Relaxed structures: La2Pd4Ge3As

One point defect at a time was put into La2Pd4Ge3As: Ge vacancy (site 3 of 3); Pd vacancy (next to 2 As and 2 Ge); La vacancy (next to 4 As, 4 Ge and 8 Pd). The perfect cell has 30 atoms. Its lattice was held, and the atoms relaxed.

La2Pd4Ge3As (P4mm), relaxed in r2SCAN:
{"group": "P4mm", "cell": {"a": 4.363, "c": 10.23}, "sites": [["As", "1b", 0.5, 0.5, 0.8879], ["Ge", "1a", 0, 0, 0.3822], ["Ge", "1a", 0, 0, 0.6264], ["Ge", "1b", 0.5, 0.5, 0.1348], ["La", "1a", 0, 0, 0.002], ["La", "1b", 0.5, 0.5, 0.5076], ["Pd", "2c", 0, 0.5, 0.2547], ["Pd", "2c", 0, 0.5, 0.7538]]}

La2Pd4Ge3As (P4mm), relaxed in PBEsol:
{"group": "P4mm", "cell": {"a": 4.315, "c": 10.171}, "sites": [["As", "1b", 0.5, 0.5, 0.8868], ["Ge", "1a", 0, 0, 0.3824], ["Ge", "1a", 0, 0, 0.6267], ["Ge", "1b", 0.5, 0.5, 0.1334], ["La", "1a", 0, 0, 0.0022], ["La", "1b", 0.5, 0.5, 0.5072], ["Pd", "2c", 0, 0.5, 0.2548], ["Pd", "2c", 0, 0.5, 0.7548]]}

A neutral Ge vacancy (site 3 of 3) in La2Pd4Ge3As (P4mm), 30-atom cell, relaxed in r2SCAN:
{"group": "Cmm2", "cell": {"a": 6.17, "b": 18.511, "c": 10.23}, "sites": [["As", "2b", 0, 0.5, 0.0955], ["As", "4e", 0, 0.1662, 0.1143], ["Ge", "2a", 0, 0, 0.3739], ["Ge", "2a", 0, 0, 0.618], ["Ge", "4e", 0, 0.1656, 0.8656], ["Ge", "4e", 0, 0.3337, 0.6222], ["Ge", "4e", 0, 0.3338, 0.375], ["La", "2a", 0, 0, 0.9971], ["La", "2b", 0, 0.5, 0.4912], ["La", "4e", 0, 0.166, 0.4952], ["La", "4e", 0, 0.3353, 0.9983], ["Pd", "4c", 0.25, 0.25, 0.2482], ["Pd", "4c", 0.25, 0.25, 0.7473], ["Pd", "8f", 0.2455, 0.4186, 0.2447], ["Pd", "8f", 0.2482, 0.0828, 0.7433]]}

A neutral Ge vacancy (site 3 of 3) in La2Pd4Ge3As (P4mm), 30-atom cell, relaxed in PBEsol:
{"group": "Cmm2", "cell": {"a": 6.102, "b": 18.305, "c": 10.171}, "sites": [["As", "2b", 0, 0.5, 0.0973], ["As", "4e", 0, 0.1663, 0.1138], ["Ge", "2a", 0, 0, 0.3732], ["Ge", "2a", 0, 0, 0.6183], ["Ge", "4e", 0, 0.1642, 0.8643], ["Ge", "4e", 0, 0.3338, 0.3745], ["Ge", "4e", 0, 0.334, 0.622], ["La", "2a", 0, 0, 0.996], ["La", "2b", 0, 0.5, 0.4913], ["La", "4e", 0, 0.1657, 0.4968], ["La", "4e", 0, 0.3352, 0.9971], ["Pd", "4c", 0.25, 0.25, 0.247], ["Pd", "4c", 0.25, 0.25, 0.7464], ["Pd", "8f", 0.2442, 0.4198, 0.7467], ["Pd", "8f", 0.2458, 0.4182, 0.2432]]}

A neutral Pd vacancy (next to 2 As and 2 Ge) in La2Pd4Ge3As (P4mm), 30-atom cell, relaxed in r2SCAN:
29
Lattice="4.3631 4.3631 0 -4.3631 8.7262 0 0 0 10.2297" pbc="T T T"
La -4.338 8.718 0.036
La -0.026 8.734 0.036
As 2.182 6.545 1.149
As -2.177 6.6 1.172
As -2.186 10.852 1.172
Pd -0.005 2.186 2.521
Pd 2.191 4.35 2.516
Pd 0.005 6.541 2.521
Pd 2.172 8.74 2.516
Pd 0 10.908 2.519
Ge 0 4.363 3.818
Ge -4.317 8.731 3.79
Ge -0.046 8.721 3.79
La 2.182 6.545 5.025
La -2.188 6.565 4.993
La -2.175 10.887 4.993
Ge 0 4.363 6.322
Ge 0.003 8.733 6.302
Ge -0.003 13.082 6.302
Pd 0.021 2.16 7.626
Pd -2.175 4.363 7.626
Pd 2.175 4.364 7.626
Pd -0.021 6.566 7.626
Pd -2.182 8.726 7.63
Pd 0 10.908 7.614
Ge 2.182 6.545 8.849
Ge -2.194 6.539 8.869
Ge -2.169 10.914 8.869
La 0 4.363 10.22

A neutral Pd vacancy (next to 2 As and 2 Ge) in La2Pd4Ge3As (P4mm), 30-atom cell, relaxed in PBEsol:
29
Lattice="4.3146 4.3146 0 -4.3146 8.6292 0 0 0 10.1713" pbc="T T T"
La -4.298 8.621 0.023
La -0.016 8.638 0.023
As 2.157 6.472 1.153
As -2.15 6.557 1.195
As -2.164 10.701 1.195
Pd -0.014 2.173 2.495
Pd 2.18 4.291 2.493
Pd 0.014 6.456 2.495
Pd 2.134 8.653 2.493
Pd 0 10.786 2.492
Ge -4.219 8.639 3.742
Ge -0.095 8.62 3.742
Ge 0 4.315 3.796
La -2.168 6.48 4.98
La 2.157 6.472 4.999
La -2.147 10.779 4.98
Ge 0 4.315 6.289
Ge -0.001 8.634 6.253
Ge 0.001 12.939 6.253
Pd 0.023 2.135 7.582
Pd -2.158 4.318 7.581
Pd 2.158 4.312 7.581
Pd -0.023 6.494 7.582
Pd -2.157 8.629 7.584
Pd 0 10.786 7.57
Ge -2.169 6.468 8.843
Ge 2.157 6.472 8.808
Ge -2.145 10.791 8.843
La 0 4.315 10.158

A neutral La vacancy (next to 4 As, 4 Ge and 8 Pd) in La2Pd4Ge3As (P4mm), 30-atom cell, relaxed in r2SCAN:
{"group": "Cmm2", "cell": {"a": 6.17, "b": 18.511, "c": 10.23}, "sites": [["As", "2b", 0, 0.5, 0.1126], ["As", "4e", 0, 0.1672, 0.1124], ["Ge", "2a", 0, 0, 0.3715], ["Ge", "2a", 0, 0, 0.6179], ["Ge", "2b", 0, 0.5, 0.8676], ["Ge", "4e", 0, 0.1659, 0.8671], ["Ge", "4e", 0, 0.3333, 0.6197], ["Ge", "4e", 0, 0.3343, 0.3714], ["La", "2b", 0, 0.5, 0.4909], ["La", "4e", 0, 0.1666, 0.4925], ["La", "4e", 0, 0.3348, 0.999], ["Pd", "4c", 0.25, 0.25, 0.247], ["Pd", "4c", 0.25, 0.25, 0.7462], ["Pd", "8f", 0.2479, 0.4174, 0.2438], ["Pd", "8f", 0.2486, 0.4171, 0.7456]]}

A neutral La vacancy (next to 4 As, 4 Ge and 8 Pd) in La2Pd4Ge3As (P4mm), 30-atom cell, relaxed in PBEsol:
{"group": "Cmm2", "cell": {"a": 6.102, "b": 18.305, "c": 10.171}, "sites": [["As", "2b", 0, 0.5, 0.1139], ["As", "4e", 0, 0.1668, 0.1139], ["Ge", "2a", 0, 0, 0.3707], ["Ge", "2a", 0, 0, 0.6174], ["Ge", "2b", 0, 0.5, 0.8686], ["Ge", "4e", 0, 0.1655, 0.8679], ["Ge", "4e", 0, 0.3332, 0.6193], ["Ge", "4e", 0, 0.3339, 0.3719], ["La", "2b", 0, 0.5, 0.4912], ["La", "4e", 0, 0.1666, 0.4929], ["La", "4e", 0, 0.3343, 0.9985], ["Pd", "4c", 0.25, 0.25, 0.2458], ["Pd", "4c", 0.25, 0.25, 0.7464], ["Pd", "8f", 0.2474, 0.4169, 0.2432], ["Pd", "8f", 0.2485, 0.417, 0.7452]]}
